Relaxed crystal structures

CuFeGe2O6 (C2/c), relaxed in r2SCAN+U:
{"group": "C2/c", "cell": {"a": 9.868, "b": 9.227, "c": 5.211, "beta": 105.42}, "sites": [["Cu", "4e", 0, 0.236, 0.25], ["Fe", "4e", 0, 0.5925, 0.25], ["Ge", "8f", 0.1978, 0.0911, 0.763], ["O", "8f", 0.1171, 0.2455, 0.6074], ["O", "8f", 0.1177, 0.4132, 0.1368], ["O", "8f", 0.1404, 0.0625, 0.0551]]}

CoFeSi2O6 (P21/c), relaxed in r2SCAN+U:
{"group": "P2_1/c", "cell": {"a": 9.703, "b": 9.026, "c": 5.241, "beta": 108.95}, "sites": [["Co", "4e", 0.2514, 0.6545, 0.2275], ["Fe", "4e", 0.2564, 0.012, 0.223], ["Si", "4e", 0.0439, 0.3392, 0.2868], ["Si", "4e", 0.5539, 0.8345, 0.2387], ["O", "4e", 0.8678, 0.3378, 0.1765], ["O", "4e", 0.123, 0.4979, 0.3356], ["O", "4e", 0.1046, 0.2653, 0.5908], ["O", "4e", 0.3771, 0.8355, 0.1342], ["O", "4e", 0.633, 0.9827, 0.3831], ["O", "4e", 0.606, 0.7025, 0.4731]]}

NiFeTi2O6 (P1), relaxed in r2SCAN+U:
{"group": "P1", "cell": {"a": 5.059, "b": 5.069, "c": 5.468, "alpha": 90.79, "beta": 116.81, "gamma": 119.55}, "sites": [["Ni", "1a", 0, 0, 0], ["Fe", "1a", 0.4112, 0.706, 0.1187], ["Ti", "1a", 0.4133, 0.2063, 0.6194], ["Ti", "1a", 0.9913, 0.4961, 0.4909], ["O", "1a", 0.1871, 0.7864, 0.3112], ["O", "1a", 0.2033, 0.9122, 0.7845], ["O", "1a", 0.4932, 0.5824, 0.7946], ["O", "1a", 0.5258, 0.3912, 0.3145], ["O", "1a", 0.8715, 0.2897, 0.7848], ["O", "1a", 0.9255, 0.1317, 0.3145]]}

FeMo(BO3)2 (R-3), relaxed in r2SCAN+U:
{"group": "R-3", "cell": {"a": 4.714, "c": 14.895}, "sites": [["Fe", "3a", 0, 0, 0], ["Mo", "3b", 0, 0, 0.5], ["B", "6c", 0, 0, 0.2533], ["O", "18f", 0.2968, 1.01, 0.2525]]}

NiFeTi2O6 (P-1), relaxed in r2SCAN+U:
{"group": "P-1", "cell": {"a": 10.096, "b": 5.065, "c": 5.492, "alpha": 89.2, "beta": 63.1, "gamma": 119.55}, "sites": [["Ni", "2i", 0.1491, 0.6479, 0.0523], ["Fe", "2i", 0.6452, 0.6448, 0.0635], ["Ti", "2i", 0.3518, 0.8538, 0.4379], ["Ti", "2i", 0.8581, 0.8529, 0.431], ["O", "2i", 0.4133, 0.7759, 0.7409], ["O", "2i", 0.913, 0.7696, 0.7335], ["O", "2i", 0.2409, 0.0389, 0.7384], ["O", "2i", 0.7456, 0.0505, 0.7411], ["O", "2i", 0.1019, 0.435, 0.7458], ["O", "2i", 0.612, 0.4449, 0.7212]]}

FeVSi2O6 (P21/c), relaxed in r2SCAN+U:
{"group": "P2_1/c", "cell": {"a": 9.789, "b": 9.094, "c": 5.198, "beta": 108.15}, "sites": [["V", "4e", 0.252, 0.6567, 0.2264], ["Fe", "4e", 0.2576, 0.0103, 0.2171], ["Si", "4e", 0.0447, 0.339, 0.2934], ["Si", "4e", 0.5569, 0.834, 0.2405], ["O", "4e", 0.8709, 0.3388, 0.1855], ["O", "4e", 0.1232, 0.4958, 0.3311], ["O", "4e", 0.1038, 0.2703, 0.6013], ["O", "4e", 0.3824, 0.8345, 0.1403], ["O", "4e", 0.6337, 0.9805, 0.3862], ["O", "4e", 0.6081, 0.7004, 0.4702]]}

FeVSi2O6 (Pbca), relaxed in r2SCAN+U:
{"group": "Pbca", "cell": {"a": 18.607, "b": 9.079, "c": 5.209}, "sites": [["V", "8c", 0.3763, 0.6571, 0.8751], ["Fe", "8c", 0.378, 0.4899, 0.3599], ["Si", "8c", 0.2723, 0.3395, 0.0475], ["Si", "8c", 0.4715, 0.3342, 0.7897], ["O", "8c", 0.1854, 0.3385, 0.0374], ["O", "8c", 0.3108, 0.4975, 0.0545], ["O", "8c", 0.3022, 0.2356, 0.815], ["O", "8c", 0.5587, 0.3351, 0.7877], ["O", "8c", 0.4327, 0.4809, 0.6914], ["O", "8c", 0.446, 0.201, 0.5893]]}

FeVSi2O6 (C2/c), relaxed in r2SCAN+U:
{"group": "C2/c", "cell": {"a": 9.671, "b": 9.045, "c": 5.031, "beta": 103.39}, "sites": [["Fe", "4e", 0, 0.2329, 0.25], ["V", "4e", 0, 0.5928, 0.25], ["Si", "8f", 0.1996, 0.0877, 0.7745], ["O", "8f", 0.121, 0.2327, 0.6327], ["O", "8f", 0.1281, 0.4105, 0.152], ["O", "8f", 0.1476, 0.052, 0.0595]]}

FeVSi2O6 (Pbcn), relaxed in r2SCAN+U:
{"group": "Pbcn", "cell": {"a": 9.257, "b": 9.179, "c": 5.312}, "sites": [["V", "4c", 0, 0.0947, 0.75], ["Fe", "4c", 0, 0.2524, 0.25], ["Si", "8d", 0.2999, 0.0859, 0.0954], ["O", "8d", 0.1246, 0.0846, 0.0877], ["O", "8d", 0.3765, 0.2417, 0.0567], ["O", "8d", 0.3562, 1.0132, 0.3577]]}

FeVSi2O6 (Pna21), relaxed in r2SCAN+U:
{"group": "Pna2_1", "cell": {"a": 5.231, "b": 9.156, "c": 9.29}, "sites": [["V", "4a", 0.773, 0.8445, 0], ["Fe", "4a", 0.2741, 0.0072, -0.0063], ["Si", "4a", 0.1244, 0.8355, 0.2985], ["Si", "4a", 0.4286, 0.8361, 0.6988], ["O", "4a", 0.1142, 0.8374, 0.1237], ["O", "4a", 0.0447, 0.9856, 0.3768], ["O", "4a", 0.4138, 0.7885, 0.3513], ["O", "4a", 0.4313, 0.833, 0.8729], ["O", "4a", 0.4126, 0.9918, 0.6216], ["O", "4a", 0.2063, 0.7252, 0.6405]]}

FeTi2VO6 (P1), relaxed in r2SCAN+U:
{"group": "P1", "cell": {"a": 5.077, "b": 5.09, "c": 5.524, "alpha": 90.51, "beta": 116.81, "gamma": 119.62}, "sites": [["V", "1a", 0, 0, 0], ["Fe", "1a", 0.4031, 0.7063, 0.1061], ["Ti", "1a", 0.406, 0.205, 0.6079], ["Ti", "1a", 0.9875, 0.4957, 0.4848], ["O", "1a", 0.1843, 0.7849, 0.3039], ["O", "1a", 0.1991, 0.9096, 0.7727], ["O", "1a", 0.4828, 0.5768, 0.7835], ["O", "1a", 0.5217, 0.3928, 0.3055], ["O", "1a", 0.8657, 0.2918, 0.7751], ["O", "1a", 0.9178, 0.1312, 0.3076]]}
